Relaxed surfaces of YPtMg (P-62m)

Miller indices refer to the conventional cell with roughly a = 7.4 Å, c = 4.0 Å. A slab's termination, or an adsorbate's site, needn't be the most stable one. Unless it was free, the lattice is the bulk crystal's, which may come from another functional.

A (11-20) slab (9 Mg, 9 Pt and 9 Y atoms), relaxed in r2SCAN with the first 9 atoms held:
27
Lattice="4.0845 0 0 0 12.7316 0 0 0 25.346" pbc="T T F"
Mg 2.042 4.81 11.325
Mg 2.042 7.922 11.325
Pt 2.042 2.122 12.224
Pt 0 6.366 12.224
Pt 2.042 10.61 12.224
Y 0 0 12.886
Y 0 3.756 13.731
Y 0 8.976 13.731
Mg 2.042 6.366 14.021
Mg 2.042 1.587 7.656
Mg 2.042 11.144 7.656
Pt 0 0 8.618
Pt 2.042 4.198 8.765
Pt 2.042 8.533 8.765
Y 0 6.366 9.132
Y 0 2.648 10.055
Y 0 10.083 10.055
Mg 2.042 0 10.343
Mg 2.042 1.536 15.006
Mg 2.042 11.196 15.006
Pt 2.042 4.234 15.898
Pt 2.042 8.497 15.898
Pt 0 0 16.061
Y 0 6.366 16.525
Y 0 2.754 17.213
Y 0 9.978 17.213
Mg 2.042 0 17.733

A (11-20) slab (18 Mg, 18 Pt and 18 Y atoms), relaxed in r2SCAN with the first 20 atoms held:
54
Lattice="4.0845 0 0 0 25.4632 0 0 0 26.3259" pbc="T T F"
Mg 2.042 6.366 11.325
Mg 2.042 19.097 11.325
Mg 2.042 1.556 12.305
Mg 2.042 11.175 12.305
Mg 2.042 14.288 12.305
Mg 2.042 23.907 12.305
Pt 0 0 13.204
Pt 2.042 4.244 13.204
Pt 2.042 8.488 13.204
Pt 0 12.732 13.204
Pt 2.042 16.975 13.204
Pt 2.042 21.219 13.204
Y 0 6.366 13.865
Y 0 19.097 13.865
Y 0 2.61 14.71
Y 0 10.122 14.71
Y 0 15.341 14.71
Y 0 22.853 14.71
Mg 2.042 0 15.001
Mg 2.042 12.732 15.001
Mg 2.042 25.458 7.761
Mg 2.042 4.743 8.625
Mg 2.042 7.925 8.638
Mg 2.042 17.538 8.632
Mg 2.042 20.717 8.618
Pt 2.042 2.062 9.626
Pt 0 6.342 9.598
Pt 0 19.12 9.598
Pt 2.042 23.402 9.636
Pt 2.042 10.553 9.744
Pt 2.042 14.909 9.747
Y 0 12.735 10.112
Y 0 0.001 10.243
Y 0 3.693 11.01
Y 0 9.011 11.036
Y 0 16.458 11.032
Y 0 21.762 11.003
Mg 2.042 4.824 15.989
Mg 2.042 7.906 15.989
Mg 2.042 17.585 15.956
Mg 2.042 20.607 15.96
Pt 0 19.096 16.725
Pt 2.042 2.095 16.887
Pt 2.042 10.626 16.887
Pt 2.042 14.941 16.903
Pt 2.042 23.252 16.907
Pt 0 6.368 17.043
Y 0 12.801 17.505
Y 0 25.384 17.517
Y 0 16.506 18.135
Y 0 21.686 18.143
Y 0 3.58 18.186
Y 0 9.141 18.187
Mg 2.042 6.358 18.712

A (11-21) slab (12 Mg, 12 Pt and 12 Y atoms), relaxed in r2SCAN with the first 18 atoms held:
36
Lattice="8.4092 0 0 -1.2287 8.3189 0 0 0 24.8925" pbc="T T F"
Mg 3.419 3.961 10.382
Pt 5.197 6.02 10.412
Y 1.317 1.526 10.904
Mg 6.632 0.323 11.11
Mg -0.65 6.608 11.11
Y 6.514 3.552 11.532
Y 2.562 6.963 11.532
Pt 4.205 1.624 11.778
Pt 0.992 4.397 11.778
Pt 0 0 13.144
Mg 5.403 6.26 13.114
Y 3.301 3.824 13.636
Mg 2.563 0.587 13.843
Mg 0.207 2.621 13.843
Y 5.775 0.942 14.264
Y 0.088 5.851 14.264
Pt 6.189 3.922 14.51
Pt 2.976 6.695 14.51
Mg 1.405 1.628 7.607
Pt 3.101 3.593 7.903
Mg 5.737 4.224 8.271
Mg 3.341 6.293 8.271
Y 6.566 7.607 8.371
Y 4.494 1.27 8.923
Y 0.6 4.631 8.923
Pt 7.408 2.065 9.056
Pt 0.961 7.63 9.056
Mg 0.206 0.239 15.918
Pt 1.988 2.303 15.851
Y 5.319 6.162 16.265
Mg 4.485 2.849 16.652
Mg 2.163 4.853 16.652
Y 7.744 3.232 16.861
Y 2.065 8.133 16.861
Pt 6.108 0.714 16.966
Pt -0.186 6.147 16.966

A (10-10) slab (6 Mg, 6 Pt and 6 Y atoms), relaxed in r2SCAN:
18
Lattice="4.0845 0 0 0 7.3506 0 0 0 26.8854" pbc="T T F"
Y 0 5.566 7.8
Pt 2.042 3.753 8.399
Mg 2.042 0.996 8.559
Pt 0 7.343 10.12
Y 0 3.046 10.321
Mg 2.042 5.6 10.304
Mg 2.042 0.916 11.759
Pt 2.042 3.681 12.443
Y 0 5.852 12.843
Y 0 2.176 14.042
Pt 2.042 0.006 14.443
Mg 2.042 4.591 15.127
Mg 2.042 1.924 16.581
Y 0 6.722 16.564
Pt 0 3.667 16.765
Mg 2.042 4.671 18.327
Pt 2.042 0.077 18.486
Y 0 1.891 19.085

A (0001) slab (9 Mg, 9 Pt and 9 Y atoms), relaxed in r2SCAN with the first 9 atoms held:
27
Lattice="7.3506 0 0 -3.6753 6.3658 0 0 0 25.5113" pbc="T T F"
Mg 1.797 0 11.735
Mg -0.898 1.556 11.735
Pt 3.675 2.122 11.735
Pt 0 4.244 11.735
Mg 2.777 4.81 11.735
Pt 0 0 13.777
Y 4.337 0 13.777
Y 1.507 2.61 13.777
Y -2.169 3.756 13.777
Mg 1.989 0 7.583
Mg -0.995 1.723 7.583
Mg 2.681 4.643 7.583
Pt 3.675 2.122 7.953
Pt 0 4.244 7.953
Pt 0 0 9.46
Y 4.395 0 9.719
Y 1.478 2.559 9.719
Y -2.198 3.807 9.719
Mg 1.814 0 15.775
Mg -0.907 1.571 15.775
Mg 2.768 4.795 15.775
Pt 3.675 2.122 15.965
Pt 0 4.244 15.965
Pt 0 0 17.734
Y 4.464 0 17.715
Y 1.443 2.5 17.715
Y -2.232 3.866 17.715

A (21-30) slab (15 Mg, 15 Pt and 15 Y atoms), relaxed in r2SCAN with the first 18 atoms held:
45
Lattice="4.0845 0 0 0 19.4478 0 0 0 28.0734" pbc="T T F"
Pt 2.042 2.778 12.034
Y 0 9.793 12.219
Mg 2.042 15.25 12.462
Pt 2.042 18.059 12.836
Mg 2.042 7.285 12.997
Y 0 0.82 13.085
Mg 2.042 12.193 13.05
Y 0 4.668 13.205
Pt 0 13.891 13.638
Pt 2.042 9.724 14.44
Y 0 16.739 14.625
Mg 2.042 2.748 14.868
Pt 2.042 5.557 15.243
Mg 2.042 14.231 15.403
Y 0 7.765 15.491
Mg 2.042 19.139 15.456
Y 0 11.613 15.611
Pt 0 1.389 16.045
Mg 2.042 1.319 7.66
Mg 2.042 17.659 8.235
Pt 2.042 4.057 8.295
Y 0 5.979 8.321
Pt 0 19.392 8.9
Pt 2.042 15.34 9.831
Y 0 2.781 9.887
Mg 2.042 8.411 9.955
Mg 2.042 0.283 10.597
Y 0 13.304 10.603
Mg 2.042 5.25 10.695
Pt 2.042 11.126 10.67
Y 0 17.111 10.807
Pt 0 6.969 11.099
Pt 2.042 16.678 16.854
Y 0 4.295 16.96
Mg 2.042 9.708 17.292
Pt 2.042 12.509 17.665
Mg 2.042 6.731 17.818
Y 0 18.413 17.822
Mg 2.042 1.831 17.902
Y 0 14.717 17.867
Pt 0 8.384 18.613
Pt 2.042 4.367 19.008
Y 0 11.304 19.239
Y 0 5.862 20.192
Mg 2.042 8.646 20.282

A (20-21) slab (15 Mg, 15 Pt and 15 Y atoms), relaxed in r2SCAN with the first 16 atoms held:
45
Lattice="7.3506 0 0 3.6753 10.3565 0 0 0 27.0499" pbc="T T F"
Mg 6.452 0.654 11.388
Y 4.337 3.222 11.416
Pt 7.351 3.222 11.416
Mg 6.452 5.789 11.444
Pt 3.675 0.307 11.834
Y 8.857 8.048 11.868
Mg 1.797 4.833 12.671
Y 1.507 1.618 13.474
Pt 3.675 9.359 13.508
Mg 6.452 3.876 13.899
Y 4.337 6.444 13.927
Pt 7.351 6.444 13.927
Mg 6.452 9.011 13.954
Pt 3.675 3.528 14.345
Y 5.182 0.913 14.379
Mg 9.148 8.055 15.182
Mg 5.395 8.797 7.692
Y 5.139 5.523 8.627
Mg 9.967 7.777 8.712
Mg 6.47 2.448 8.846
Pt 3.794 2.965 8.752
Pt 10.943 10.2 9.053
Y 8.027 10.354 9.059
Pt 7.253 7.451 9.261
Y 8.868 4.86 9.456
Mg 1.76 1.603 10.051
Pt 3.638 6.132 10.946
Y 5.172 8.708 10.944
Y 8.835 4.825 15.993
Pt 7.34 2.219 16.063
Mg 2.769 1.85 16.401
Mg 6.478 7.09 16.357
Y 4.357 9.655 16.443
Pt 7.4 9.659 16.473
Y 5.177 4.167 16.946
Pt 3.681 6.736 16.907
Mg 5.449 0.906 17.795
Pt 7.427 5.524 18.405
Y 8.931 8.026 18.403
Pt 3.505 2.629 18.726
Y 7.988 2.548 18.824
Mg 2.794 0.051 18.984
Mg 2.7 5.078 19.106
Pt 3.837 9.879 19.108
Y 5.235 7.295 19.21
